Relaxed structures from a DFT study of these cases:
- bulk tetragonal (P4mm) BaTiO3; stress-free
- bulk CsCl-type RhAl; stress-free
- a shorted capacitor of tetragonal (P4mm) BaTiO3 (001) between Rh-ended RhAl(001) electrodes; 16 cation planes thick, ending in TiO2 below and BaO above, CsCl-type RhAl strained to fit the film, abrupt single-domain model

They can include metastable forms, forms that only their symmetry keeps from distorting, and reference structures, such as a clean host or a free molecule. Many lattices were held, and may come from another functional. Learned potentials proposed many of the starting structures, and made any amorphous part.

A periodic stack of film and electrode (6 Al, 8 Ba, 24 O, 8 Rh and 8 Ti atoms), relaxed in r2SCAN+rVV10 with its third lattice vector free:
54
Lattice="3.9652 0 0 0 3.9652 0 0 1.9826 44.9147" pbc="T T T"
Ba 0 3.965 0.057
O 0 1.983 2.015
O 1.983 3.965 2.014
Ti 1.983 1.983 2.162
O 1.983 1.983 3.995
Ba 0 3.965 4.127
O 0 1.983 6.083
O 1.983 3.965 6.083
Ti 1.983 1.983 6.229
O 1.983 1.983 8.062
Ba 0 3.965 8.193
O 0 1.983 10.148
O 1.983 3.965 10.147
Ti 1.983 1.983 10.293
O 1.983 1.983 12.126
Ba 0 3.965 12.257
O 0 1.983 14.211
O 1.983 3.965 14.21
Ti 1.983 1.983 14.356
O 1.983 1.983 16.188
Ba 0 3.965 16.321
O 0 1.983 18.275
O 1.983 3.965 18.275
Ti 1.983 1.983 18.421
O 1.983 1.983 20.253
Ba 0 3.965 20.387
O 0 1.983 22.345
O 1.983 3.965 22.345
Ti 1.983 1.983 22.49
O 1.983 1.983 24.319
Ba 0 3.965 24.455
O 0 1.983 26.438
O 1.983 3.965 26.438
Ti 1.983 1.983 26.577
O 1.983 1.983 28.377
Ba 0 3.965 28.515
Rh 1.983 1.983 31.507
Rh 0 3.965 31.562
Al 0 1.983 33.014
Al 1.983 3.965 33.014
Rh 1.983 1.983 34.664
Rh 0 3.965 34.679
Al 0 1.983 36.212
Al 1.983 3.965 36.21
Rh 1.983 1.983 37.789
Rh 0 3.965 37.797
Al 0 1.983 39.375
Al 1.983 3.965 39.355
Rh 1.983 1.983 40.828
Rh 0 3.965 40.834
O 1.983 1.983 42.908
O 0 3.965 42.917
Ti 1.983 3.965 43.018
O 1.983 3.965 44.854

A periodic stack of film and electrode (6 Al, 8 Ba, 24 O, 8 Rh and 8 Ti atoms), relaxed in r2SCAN+rVV10 with its third lattice vector free:
54
Lattice="3.9652 0 0 0 3.9652 0 0 1.9826 44.9144" pbc="T T T"
Ba 0 3.965 0.23
O 1.983 1.983 0.37
Ti 1.983 1.983 2.17
O 0 1.983 2.309
O 1.983 3.965 2.309
Ba 0 3.965 4.293
O 1.983 1.983 4.429
Ti 1.983 1.983 6.258
O 0 1.983 6.403
O 1.983 3.965 6.403
Ba 0 3.965 8.36
O 1.983 1.983 8.494
Ti 1.983 1.983 10.326
O 0 1.983 10.471
O 1.983 3.965 10.472
Ba 0 3.965 12.425
O 1.983 1.983 12.557
Ti 1.983 1.983 14.389
O 0 1.983 14.535
O 1.983 3.965 14.536
Ba 0 3.965 16.488
O 1.983 1.983 16.62
Ti 1.983 1.983 18.452
O 0 1.983 18.597
O 1.983 3.965 18.598
Ba 0 3.965 20.551
O 1.983 1.983 20.683
Ti 1.983 1.983 22.515
O 0 1.983 22.661
O 1.983 3.965 22.661
Ba 0 3.965 24.616
O 1.983 1.983 24.749
Ti 1.983 1.983 26.581
O 0 1.983 26.728
O 1.983 3.965 26.73
Ba 0 3.965 28.687
O 1.983 1.983 28.806
Ti 1.983 1.983 30.642
O 0 1.983 30.743
O 1.983 3.965 30.753
Rh 0 1.983 32.827
Rh 1.983 3.965 32.833
Al 1.983 1.983 34.306
Al 0 3.965 34.283
Rh 0 1.983 35.863
Rh 1.983 3.965 35.871
Al 1.983 1.983 37.446
Al 0 3.965 37.445
Rh 0 1.983 38.975
Rh 1.983 3.965 38.99
Al 1.983 1.983 40.641
Al 0 3.965 40.641
Rh 0 1.983 42.095
Rh 1.983 3.965 42.147
